Relaxed structures from a DFT study of an O vacancy near the interface of amorphous La2O3 on amorphous HfO2

They can include metastable forms and reference structures, such as a clean host or a free molecule. Learned potentials proposed many of the starting structures, and made any amorphous part.

A periodic cell (Hf40La36O133, charge +2), relaxed in r2SCAN:
209
Lattice="11 0 0 0 11 0 0 0 24.8596" pbc="T T T"
La 1.924 9.295 0.038
La 1.325 4.818 0.128
O 8.272 2.277 0.332
O 4.4 6.099 0.287
Hf 9.694 7.204 0.371
O 0.593 7.408 0.905
O 0.709 10.961 0.898
La 7.748 10.714 0.961
La 4.365 1.952 1.091
La 7.63 4.453 1.179
O 0.316 3.239 1.465
O 8.828 8.588 1.457
O 5.791 8.208 1.741
O 9.408 5.774 1.81
O 2.817 8.707 2.018
O 5.965 0.547 2.247
O 3.703 3.801 2.381
La 4.192 5.941 2.821
O 9.234 0.599 2.928
La 0.671 0.909 2.983
O 6.558 5.38 3.074
O 3.217 0.86 3.167
La 4.52 9.761 3.15
La 7.745 7.57 3.387
La 0.881 8.06 3.357
La 10.843 4.471 3.547
O 1.665 5.945 3.85
La 7.365 0.788 4.207
O 9.748 7.942 4.443
La 3.506 2.78 4.542
O 6.707 9.479 4.45
O 0.955 10.137 4.477
O 0.966 2.7 4.569
O 4.324 4.989 5.036
O 3.808 8.345 4.992
O 5.853 2.297 5.213
O 9.213 4.564 5.17
La 6.666 4.527 5.482
O 7.281 6.764 5.835
La 9.904 9.98 5.84
La 2.692 10.383 6.211
O 8.544 0.853 6.281
La 2.626 6.363 6.311
La 9.606 6.53 6.535
O 0.693 7.694 6.455
La 5.666 8.263 6.577
O 2.837 1.847 6.732
La 0.587 2.403 6.949
O 5.122 10.497 7.097
O 0.612 10.833 7.238
La 6.601 1.238 7.534
O 1.552 4.499 7.506
O 9.162 8.736 7.686
O 3.119 8.683 7.85
O 6.487 3.556 7.917
O 4.301 5.774 7.906
La 3.902 3.468 8.302
La 0.696 8.761 8.581
O 9.65 5.865 8.797
O 5.928 8.14 9.075
O 0.547 2.339 9.321
La 4.376 9.974 9.416
O 7.458 0.219 9.547
O 4.555 1.38 9.528
La 7.729 4.816 9.591
La 8.06 8.918 9.751
La 0.565 4.872 9.901
La 3.985 6.607 9.995
O 1.705 7.046 9.998
O 2.11 10.306 10.027
La 9.739 0.963 10.229
O 2.892 4.046 10.334
O 10.259 9.586 10.398
O 9.148 3.359 10.553
La 2.144 1.408 10.78
O 5.894 4.11 11.125
La 6.167 1.796 11.347
O 3.934 8.58 11.563
O 7.827 5.995 11.703
La 1.32 8.85 11.806
O 8.383 1.177 12.162
O 0.114 1.328 12.221
O 7.668 9.548 12.32
O 3.9 1.648 12.364
O 0.948 4.631 12.416
O 4.424 5.896 12.352
O 10.806 7.083 12.354
La 3.163 3.922 12.797
Hf 6.376 5.17 12.831
La 9.64 3.23 12.907
La 8.694 7.675 13.11
O 2.071 10.742 13.203
O 7.206 3.321 13.34
Hf 4.25 7.707 13.338
O 6.05 0.768 13.618
O 2.24 7.485 13.587
O 6.245 7.204 13.677
Hf 8.066 10.964 13.657
Hf 0.751 6.157 13.819
Hf 3.902 0.373 14.012
O 9.905 9.87 14.12
Hf 0.446 0.569 14.165
O 4.434 9.441 14.426
O 5.235 4.393 14.485
O 9.607 1.498 14.561
O 1.351 2.286 14.623
O 10.606 4.562 14.726
O 7.914 5.836 14.817
O 2.403 5.029 14.881
Hf 6.303 2.471 14.962
O 10.329 7.236 15.028
O 4.201 2.01 15.066
O 7.666 8.98 15.428
O 4.471 7.063 15.487
O 7.505 0.782 15.681
Hf 6.579 7.13 15.751
O 2.722 10.872 15.896
Hf 1.142 3.714 15.977
O 8.079 3.336 16.057
Hf 4.139 4.901 16.132
Hf 9.397 5.435 16.147
Hf 9.736 8.924 16.067
O 10.997 0.005 16.204
Hf 3.968 9.092 16.415
O 5.128 0.023 16.483
Hf 9.296 1.441 16.689
O 5.458 3.036 16.871
O 2.921 3.439 16.883
O 0.408 5.673 16.892
O 8.684 7.196 17.044
Hf 6.839 10.264 17.052
Hf 3.776 1.532 17.166
O 10.69 2.915 17.155
O 5.953 5.588 17.215
O 2.239 8.371 17.175
O 5.776 8.452 17.227
O 8.84 10.425 17.434
O 3.351 6.053 17.646
Hf 1.464 10.336 17.555
O 10.865 8.912 17.746
Hf 7.114 3.682 17.856
O 1.861 1.373 18.029
O 8.771 4.887 18.048
O 7.882 1.815 18.195
Hf 1.429 6.626 18.292
O 3.501 10.298 18.277
O 1.425 4.513 19.004
Hf 4.846 6.27 18.973
O 6.26 10.312 19.006
O 10.115 1.054 19.067
O 4.617 1.675 19.133
Hf 0.589 2.627 19.147
Hf 8.895 6.526 19.183
O 8.477 8.506 19.242
Hf 9.858 10.011 19.318
O 0.934 10.319 19.569
O 6.861 6.512 19.691
O 10.857 6.962 19.658
O 4.457 4.567 19.822
O 7.041 3.444 19.854
Hf 4.484 10.777 19.958
O 2.721 6.647 20.105
O 4.791 7.957 20.103
Hf 6.698 8.627 20.184
Hf 8.444 1.862 20.308
O 9.953 3.304 20.286
Hf 5.258 2.839 20.747
O 1.728 2.593 20.826
Hf 2.422 4.678 20.81
O 8.506 10.767 20.78
O 3.167 9.645 21.185
O 9.067 5.869 21.288
O 10.34 9.121 21.25
O 5.771 9.959 21.447
O 0.645 5.237 21.511
Hf 1.231 9.95 21.471
O 6.712 1.666 21.578
O 4.132 1.052 21.67
Hf 10.807 7.051 21.935
Hf 3.598 7.638 21.86
O 7.577 7.967 21.861
O 3.737 3.509 21.991
Hf 10.1 4.059 22.232
O 6.143 4.218 22.277
O 9.082 2.224 22.38
O 1.533 8.124 22.431
Hf 7.351 5.95 22.473
Hf 8.59 9.606 22.543
O 2.954 5.833 22.634
O 1.099 0.428 22.713
O 5.37 6.661 22.691
Hf 2.509 1.99 22.785
Hf 5.022 10.68 23.168
O 0.661 3.167 23.311
Hf 7.247 2.557 23.405
O 8.391 4.408 23.422
O 9.751 8.169 23.416
Hf 4.525 4.759 23.565
O 10.582 5.793 23.671
O 4.101 8.791 23.684
O 9.071 10.851 23.922
O 6.671 9.434 23.957
O 3.375 0.542 24.148
O 6.079 1.017 24.178
O 3.098 3.347 24.337
O 7.415 6.585 24.464
La 10.485 1.552 24.582
O 5.853 3.639 24.736
Hf 5.677 7.725 24.684

A periodic cell (Hf40La36O133, charge +2), relaxed in r2SCAN:
209
Lattice="11 0 0 0 11 0 0 0 24.8596" pbc="T T T"
La 1.35 4.843 0.094
La 2.034 9.252 0.068
O 4.464 6.165 0.314
Hf 9.72 7.162 0.328
O 8.323 2.228 0.43
O 0.659 7.37 0.821
La 7.688 10.559 0.945
O 0.75 10.899 0.876
La 4.435 1.951 1.11
O 0.4 3.201 1.507
La 7.638 4.405 1.458
O 8.969 8.548 1.494
O 5.98 8.564 1.606
O 9.52 5.698 1.736
O 2.942 8.62 2.054
O 6.113 0.61 2.334
O 3.824 3.775 2.428
La 4.081 5.992 2.827
La 0.834 0.82 2.963
O 3.303 0.829 3.141
O 6.416 5.696 3.089
La 4.66 9.793 3.23
La 0.83 8.003 3.253
O 9.525 0.168 3.358
La 10.795 4.319 3.43
La 7.79 7.654 3.415
O 8.413 3.648 3.713
O 1.608 5.894 3.772
La 7.73 1.395 3.975
O 1.111 10.03 4.403
O 9.808 7.788 4.504
O 0.937 2.639 4.558
La 3.529 2.738 4.57
O 6.598 9.216 4.582
O 4.289 4.981 5.025
O 3.777 8.198 5.053
O 5.835 2.246 5.265
La 6.556 4.535 5.322
La 9.955 10.071 5.646
O 7.467 6.528 5.988
O 8.608 0.983 6.163
La 2.69 10.07 6.181
La 2.486 6.27 6.266
O 0.842 7.934 6.429
La 5.695 8.117 6.583
La 9.769 6.659 6.72
O 2.845 2.315 6.849
La 0.58 2.413 6.965
O 5.075 10.385 7.101
O 0.666 10.913 7.137
O 0.554 4.9 7.173
La 6.653 1.121 7.376
O 9.244 8.828 7.599
O 4.126 5.696 7.879
O 6.557 3.466 7.957
O 3.167 8.566 7.976
La 4.164 3.414 8.443
La 0.714 8.904 8.597
O 9.436 6.302 9.048
O 6.004 8.038 9.06
O 0.522 2.4 9.301
La 4.454 9.92 9.43
O 7.475 0.176 9.473
O 4.53 1.322 9.6
La 7.66 4.889 9.59
La 8.164 8.806 9.675
La 0.388 4.957 9.948
La 3.826 6.604 9.958
O 1.573 7.079 9.999
O 2.147 10.319 10.016
La 9.668 1.018 10.203
O 2.802 4.146 10.295
O 10.273 9.695 10.375
O 9.208 3.504 10.518
La 2.113 1.417 10.734
O 5.83 4.099 11.062
La 6.127 1.767 11.354
O 3.888 8.564 11.553
O 7.821 5.916 11.777
La 1.283 8.879 11.821
O 8.35 1.212 12.138
O 0.086 1.372 12.206
O 4.362 5.889 12.332
O 7.661 9.558 12.319
O 3.846 1.679 12.375
O 0.86 4.666 12.405
O 10.762 7.126 12.366
La 3.074 3.937 12.768
Hf 6.3 5.148 12.81
La 9.587 3.283 12.902
La 8.634 7.669 13.127
O 2.032 10.751 13.206
O 7.144 3.312 13.32
Hf 4.215 7.703 13.327
O 6.021 0.762 13.611
O 2.205 7.498 13.584
Hf 8.053 10.979 13.639
O 6.203 7.175 13.666
Hf 0.708 6.185 13.83
Hf 3.865 0.382 14.013
Hf 0.41 0.609 14.141
O 9.877 9.893 14.123
O 4.401 9.443 14.41
O 9.579 1.532 14.545
O 5.201 4.39 14.486
O 1.345 2.307 14.607
O 10.58 4.572 14.735
O 2.371 5.042 14.87
O 7.894 5.847 14.855
Hf 6.277 2.467 14.967
O 10.308 7.249 15.033
O 4.193 2.003 15.082
O 7.65 8.96 15.434
O 4.438 7.066 15.481
O 7.494 0.778 15.67
Hf 6.539 7.117 15.752
O 2.716 10.879 15.897
Hf 1.123 3.72 15.976
O 8.055 3.333 16.062
Hf 4.112 4.906 16.126
Hf 9.723 8.94 16.07
O 10.988 0.04 16.196
Hf 9.383 5.445 16.166
Hf 3.953 9.1 16.41
O 5.124 0.021 16.481
Hf 9.284 1.451 16.683
O 5.449 3.03 16.882
O 2.906 3.442 16.873
O 0.405 5.678 16.9
Hf 6.833 10.254 17.038
O 8.709 7.206 17.071
Hf 3.782 1.537 17.179
O 10.685 2.917 17.166
O 5.935 5.585 17.201
O 2.234 8.379 17.189
O 5.755 8.447 17.224
O 8.831 10.44 17.432
Hf 1.457 10.355 17.551
O 3.349 6.052 17.653
O 10.86 8.945 17.741
Hf 7.107 3.671 17.873
O 1.865 1.384 18.04
O 8.76 4.884 18.06
O 7.899 1.824 18.212
Hf 1.437 6.617 18.301
O 3.5 10.318 18.27
O 1.44 4.516 19.015
Hf 4.853 6.269 18.974
O 6.263 10.312 18.991
O 10.126 1.06 19.098
O 4.638 1.69 19.151
Hf 0.601 2.632 19.163
Hf 8.897 6.534 19.185
O 8.493 8.518 19.246
Hf 9.87 10.022 19.327
O 6.867 6.522 19.645
O 0.951 10.322 19.571
O 10.87 6.97 19.662
O 4.485 4.567 19.838
O 7.056 3.432 19.88
Hf 4.49 10.787 19.947
O 2.736 6.645 20.121
O 4.802 7.95 20.108
Hf 6.706 8.63 20.173
Hf 8.46 1.867 20.345
O 9.966 3.3 20.314
O 1.759 2.605 20.836
Hf 5.289 2.843 20.789
Hf 2.452 4.677 20.824
O 8.509 10.775 20.794
O 10.364 9.133 21.248
O 3.183 9.651 21.177
O 9.086 5.86 21.293
O 5.78 9.973 21.422
O 0.674 5.232 21.51
Hf 1.251 9.96 21.478
O 4.156 1.065 21.673
O 6.739 1.688 21.662
O 7.598 7.959 21.83
Hf 10.835 7.054 21.91
Hf 3.622 7.644 21.861
O 3.77 3.525 22.025
Hf 10.126 4.059 22.254
O 6.176 4.233 22.325
O 9.124 2.212 22.433
O 1.559 8.131 22.437
Hf 7.397 5.957 22.516
Hf 8.597 9.601 22.544
O 1.129 0.449 22.71
O 2.989 5.842 22.669
O 5.408 6.673 22.703
Hf 2.538 2.007 22.809
Hf 5.059 10.725 23.142
O 0.699 3.165 23.335
O 9.744 8.126 23.379
Hf 7.299 2.582 23.502
O 8.438 4.41 23.456
Hf 4.576 4.775 23.608
O 10.625 5.779 23.647
O 4.162 8.828 23.661
O 6.746 9.451 23.864
O 9.116 10.788 23.972
O 3.414 0.564 24.147
O 6.111 1.005 24.236
O 3.147 3.371 24.373
O 7.469 6.643 24.477
La 10.514 1.5 24.567
Hf 5.726 7.76 24.665
O 5.913 3.659 24.802

A periodic cell (Hf40La36O133, charge +2), relaxed in r2SCAN:
209
Lattice="11 0 0 0 11 0 0 0 24.8596" pbc="T T T"
La 1.808 9.263 0.008
La 1.331 4.819 0.129
O 8.256 2.27 0.313
O 4.229 6.04 0.279
Hf 9.661 7.207 0.373
O 0.57 10.936 0.862
O 0.553 7.367 0.952
La 7.75 10.753 0.957
La 4.344 1.935 1.084
La 7.632 4.417 1.189
O 0.292 3.236 1.436
O 8.755 8.586 1.43
O 9.369 5.787 1.818
O 5.644 7.922 1.872
O 2.731 8.779 1.99
O 5.943 0.519 2.234
O 3.688 3.748 2.382
La 4.194 5.895 2.832
O 9.209 0.6 2.986
La 0.652 0.884 2.96
O 6.566 5.277 3.103
La 4.491 9.718 3.117
O 3.195 0.832 3.17
La 7.724 7.516 3.383
La 0.888 8.04 3.393
La 10.834 4.451 3.544
O 1.66 5.908 3.862
La 7.314 0.738 4.224
O 9.73 7.938 4.434
O 6.663 9.429 4.431
La 3.491 2.748 4.543
O 0.927 10.138 4.477
O 0.947 2.672 4.555
O 3.75 8.339 4.965
O 4.315 4.957 5.055
O 5.83 2.268 5.234
O 9.231 4.555 5.187
La 6.665 4.493 5.483
O 7.261 6.744 5.827
La 9.886 9.982 5.826
La 2.672 10.376 6.197
O 8.51 0.834 6.289
La 2.61 6.345 6.307
O 0.684 7.689 6.438
La 9.592 6.531 6.529
La 5.638 8.244 6.558
O 2.817 1.837 6.737
La 0.571 2.397 6.941
O 5.117 10.48 7.08
O 0.593 10.828 7.233
La 6.583 1.23 7.544
O 1.55 4.49 7.504
O 9.155 8.732 7.683
O 3.109 8.678 7.838
O 6.482 3.552 7.926
O 4.294 5.776 7.902
La 3.897 3.47 8.284
La 0.684 8.759 8.57
O 9.651 5.862 8.793
O 5.921 8.136 9.062
O 0.54 2.339 9.315
La 4.367 9.971 9.4
O 4.553 1.376 9.519
O 7.448 0.216 9.556
La 7.729 4.817 9.586
La 8.051 8.92 9.742
La 0.566 4.873 9.891
La 3.982 6.61 9.988
O 1.704 7.049 9.99
O 2.103 10.31 10.016
La 9.737 0.961 10.226
O 2.893 4.044 10.323
O 10.252 9.583 10.394
O 9.139 3.355 10.547
La 2.147 1.415 10.762
O 5.89 4.115 11.125
La 6.17 1.797 11.339
O 3.94 8.592 11.556
O 7.846 5.985 11.709
La 1.324 8.858 11.798
O 8.385 1.181 12.161
O 0.116 1.339 12.209
O 4.429 5.91 12.347
O 7.665 9.55 12.324
O 3.901 1.655 12.355
O 0.96 4.644 12.408
O 10.815 7.094 12.352
La 3.172 3.93 12.784
Hf 6.378 5.174 12.824
La 9.638 3.243 12.899
La 8.701 7.681 13.105
O 2.072 10.746 13.201
O 7.212 3.329 13.337
Hf 4.26 7.722 13.332
O 6.055 0.778 13.612
O 2.253 7.5 13.581
O 6.257 7.206 13.671
Hf 8.066 10.968 13.655
Hf 0.765 6.167 13.812
Hf 3.904 0.384 14
Hf 0.443 0.583 14.147
O 9.91 9.882 14.104
O 4.453 9.457 14.422
O 5.248 4.405 14.483
O 9.616 1.516 14.557
O 1.371 2.292 14.605
O 10.614 4.58 14.714
O 7.933 5.858 14.842
O 2.421 5.042 14.866
Hf 6.314 2.476 14.958
O 10.341 7.255 15.025
O 4.217 2.011 15.064
O 7.678 8.989 15.431
O 4.488 7.082 15.483
O 7.515 0.78 15.679
Hf 6.592 7.148 15.747
O 2.751 10.883 15.894
Hf 1.16 3.722 15.955
O 8.085 3.331 16.055
Hf 4.153 4.92 16.129
Hf 9.757 8.945 16.055
O 0.011 0.005 16.186
Hf 9.432 5.468 16.155
Hf 3.99 9.112 16.413
O 5.149 0.036 16.508
Hf 9.296 1.47 16.69
O 5.459 3.067 16.859
O 2.936 3.462 16.871
O 0.444 5.694 16.864
O 10.689 2.958 17.127
O 8.722 7.232 17.069
Hf 6.85 10.271 17.073
Hf 3.793 1.552 17.164
O 5.974 5.616 17.233
O 2.263 8.395 17.172
O 5.788 8.465 17.232
O 8.853 10.426 17.425
Hf 1.489 10.361 17.536
O 3.376 6.078 17.64
O 10.893 8.926 17.741
Hf 7.116 3.711 17.839
O 1.869 1.407 17.991
O 8.773 4.916 18.041
O 7.854 1.82 18.184
Hf 1.448 6.646 18.277
O 3.514 10.33 18.296
O 10.116 1.099 18.973
O 1.435 4.53 18.979
Hf 4.857 6.306 18.98
O 6.287 10.303 19.046
O 4.638 1.698 19.125
Hf 0.598 2.652 19.119
Hf 8.9 6.553 19.189
O 8.49 8.534 19.31
Hf 9.878 10.052 19.261
O 0.943 10.39 19.546
O 10.867 6.946 19.638
O 7.05 3.492 19.832
O 4.468 4.595 19.814
O 6.878 6.549 19.78
Hf 4.513 10.807 19.978
O 2.733 6.662 20.075
O 4.814 7.976 20.138
Hf 8.449 1.907 20.275
O 9.96 3.331 20.268
Hf 6.712 8.654 20.267
Hf 5.268 2.864 20.735
O 8.589 10.825 20.745
O 1.727 2.603 20.8
Hf 2.436 4.687 20.783
O 10.405 9.102 21.18
O 3.202 9.665 21.181
O 9.066 5.93 21.311
Hf 1.28 9.966 21.426
O 6.73 1.691 21.523
O 0.651 5.232 21.493
O 5.782 9.989 21.519
O 4.119 1.074 21.664
Hf 10.852 7.037 21.922
Hf 3.599 7.635 21.878
O 3.73 3.514 21.971
O 7.591 8.076 22.007
Hf 10.091 4.08 22.227
O 6.14 4.224 22.272
O 9.076 2.26 22.362
O 1.553 8.127 22.377
Hf 8.807 9.622 22.435
Hf 7.341 5.972 22.498
O 2.948 5.822 22.593
O 1.058 0.428 22.672
O 5.365 6.658 22.736
Hf 2.502 1.987 22.757
Hf 4.959 10.635 23.239
O 0.646 3.179 23.294
Hf 7.228 2.557 23.379
O 8.377 4.431 23.424
O 9.933 8.262 23.454
Hf 4.499 4.734 23.56
O 10.572 5.807 23.657
O 3.977 8.712 23.682
O 8.92 10.908 23.83
O 3.302 0.52 24.15
O 6.013 1.073 24.124
O 3.084 3.318 24.315
O 6.338 9.477 24.305
La 10.458 1.563 24.536
O 7.381 6.606 24.488
O 5.845 3.663 24.738
Hf 5.571 7.662 24.755

A periodic cell (Hf40La36O133, charge +1, net moment 1 μB), relaxed in r2SCAN:
209
Lattice="11 0 0 0 11 0 0 0 24.8596" pbc="T T T"
La 1.943 9.212 0.058
La 1.285 4.744 0.207
O 4.432 6.127 0.294
O 8.279 2.187 0.354
Hf 9.67 7.134 0.354
O 0.586 7.356 0.875
La 7.627 10.57 0.907
O 0.673 10.85 0.897
La 4.366 1.943 1.091
La 7.591 4.367 1.362
O 8.867 8.548 1.449
O 0.347 3.112 1.472
O 5.886 8.447 1.633
O 9.422 5.686 1.776
O 2.874 8.596 2.022
O 5.979 0.552 2.242
O 3.715 3.814 2.364
La 4.108 5.985 2.832
La 0.728 0.847 2.978
O 3.242 0.845 3.116
O 6.473 5.558 3.083
La 4.527 9.767 3.194
La 0.823 8.034 3.313
La 7.721 7.653 3.407
O 9.474 0.211 3.464
La 10.825 4.412 3.623
O 1.663 5.938 3.778
La 7.435 0.973 4.128
O 9.758 7.846 4.442
O 1.03 2.65 4.522
La 3.489 2.762 4.524
O 6.686 9.511 4.47
O 1.12 10.063 4.473
O 3.938 8.218 4.98
O 4.278 4.95 5.059
O 5.79 2.273 5.283
La 6.511 4.547 5.496
O 9.964 4.388 5.718
La 9.899 10.062 5.72
O 7.327 6.708 5.805
La 2.666 10.504 6.249
O 8.449 0.862 6.267
La 2.643 6.451 6.326
O 0.688 7.701 6.493
La 9.63 6.563 6.602
La 5.727 8.311 6.555
O 2.811 1.946 6.738
La 0.474 2.658 6.886
O 5.088 10.511 7.117
O 0.578 10.891 7.195
La 6.561 1.269 7.507
O 1.644 4.581 7.608
O 9.117 8.812 7.663
O 3.091 8.728 7.83
O 6.477 3.618 7.879
O 4.353 5.843 7.876
La 3.862 3.518 8.267
La 0.667 8.847 8.549
O 9.626 5.988 8.913
O 5.921 8.156 9.092
O 0.482 2.421 9.306
La 4.369 10 9.406
O 4.513 1.413 9.522
O 7.415 0.245 9.558
La 7.701 4.848 9.576
La 8.066 8.94 9.713
La 0.58 4.969 9.923
La 4.002 6.641 9.977
O 1.722 7.106 9.996
O 2.099 10.351 10.008
La 9.713 0.998 10.184
O 2.881 4.074 10.35
O 10.254 9.619 10.4
O 9.02 3.32 10.538
La 2.122 1.474 10.699
O 5.872 4.132 11.118
La 6.16 1.811 11.32
O 3.929 8.603 11.563
O 7.858 5.945 11.744
La 1.319 8.867 11.78
O 8.375 1.167 12.153
O 0.104 1.365 12.2
O 3.861 1.652 12.349
O 4.416 5.914 12.345
O 10.807 7.093 12.34
O 7.64 9.536 12.326
O 0.936 4.645 12.411
La 3.156 3.931 12.777
Hf 6.362 5.168 12.83
La 9.602 3.245 12.876
La 8.687 7.673 13.094
O 2.042 10.726 13.221
O 7.184 3.313 13.334
Hf 4.242 7.72 13.33
O 6.03 0.772 13.602
O 2.236 7.492 13.577
Hf 8.041 10.96 13.638
O 6.239 7.204 13.671
Hf 0.745 6.168 13.812
Hf 3.873 0.38 13.99
Hf 0.416 0.589 14.126
O 9.882 9.884 14.111
O 4.429 9.454 14.422
O 5.222 4.389 14.48
O 9.595 1.529 14.551
O 1.357 2.28 14.617
O 10.596 4.563 14.716
O 7.904 5.833 14.82
O 2.393 5.034 14.875
Hf 6.289 2.461 14.956
O 10.322 7.243 15.015
O 4.196 2.003 15.062
O 7.66 8.973 15.429
O 4.464 7.069 15.48
O 7.499 0.778 15.669
Hf 6.571 7.127 15.745
O 2.732 10.876 15.906
Hf 1.133 3.709 15.96
O 8.07 3.335 16.055
Hf 4.127 4.9 16.122
Hf 9.389 5.428 16.143
Hf 9.731 8.928 16.054
O 10.995 0.013 16.185
Hf 3.966 9.099 16.411
O 5.133 0.028 16.497
Hf 9.293 1.442 16.67
O 5.454 3.027 16.868
O 2.913 3.436 16.87
O 0.4 5.671 16.886
O 8.689 7.19 17.04
Hf 6.841 10.26 17.045
Hf 3.773 1.53 17.163
O 10.689 2.91 17.152
O 5.943 5.581 17.2
O 2.236 8.371 17.166
O 5.772 8.45 17.224
O 8.842 10.432 17.426
Hf 1.458 10.338 17.543
O 3.346 6.048 17.638
O 10.861 8.916 17.732
Hf 7.111 3.67 17.858
O 1.859 1.369 18.035
O 8.767 4.879 18.047
O 7.894 1.814 18.194
Hf 1.427 6.618 18.287
O 3.496 10.293 18.274
O 1.426 4.511 18.999
Hf 4.846 6.261 18.962
O 6.264 10.315 18.996
O 10.122 1.045 19.087
O 4.622 1.68 19.134
Hf 0.586 2.627 19.148
Hf 8.893 6.519 19.18
O 8.479 8.503 19.226
Hf 9.861 10.004 19.315
O 6.858 6.509 19.649
O 0.939 10.296 19.561
O 10.858 6.953 19.652
O 4.465 4.561 19.821
O 7.044 3.431 19.86
Hf 4.483 10.78 19.944
O 2.718 6.643 20.097
O 4.789 7.947 20.087
Hf 6.695 8.62 20.163
Hf 8.448 1.853 20.324
O 9.951 3.293 20.297
O 1.732 2.595 20.822
Hf 5.267 2.836 20.764
Hf 2.431 4.674 20.809
O 8.503 10.754 20.779
O 10.345 9.106 21.245
O 3.171 9.646 21.18
O 9.068 5.852 21.286
O 5.761 9.952 21.422
O 0.65 5.213 21.504
Hf 1.234 9.936 21.468
O 6.719 1.667 21.606
O 4.133 1.051 21.658
Hf 3.609 7.631 21.848
O 7.577 7.945 21.824
Hf 10.816 7.026 21.932
O 3.74 3.504 21.999
Hf 10.108 4.039 22.252
O 6.139 4.218 22.293
O 9.096 2.195 22.397
O 1.54 8.112 22.428
Hf 7.363 5.936 22.492
Hf 8.589 9.574 22.53
O 2.976 5.83 22.616
O 1.09 0.427 22.69
O 5.381 6.662 22.68
Hf 2.498 1.997 22.788
Hf 4.998 10.688 23.133
O 0.665 3.135 23.326
O 8.4 4.385 23.431
O 9.733 8.111 23.393
Hf 7.262 2.547 23.452
Hf 4.529 4.758 23.584
O 10.598 5.751 23.661
O 4.11 8.795 23.662
O 6.69 9.426 23.875
O 9.066 10.776 23.949
O 3.357 0.549 24.13
O 6.058 0.988 24.183
O 3.103 3.357 24.343
O 7.428 6.607 24.452
La 10.486 1.474 24.562
Hf 5.686 7.727 24.659
O 5.87 3.63 24.756
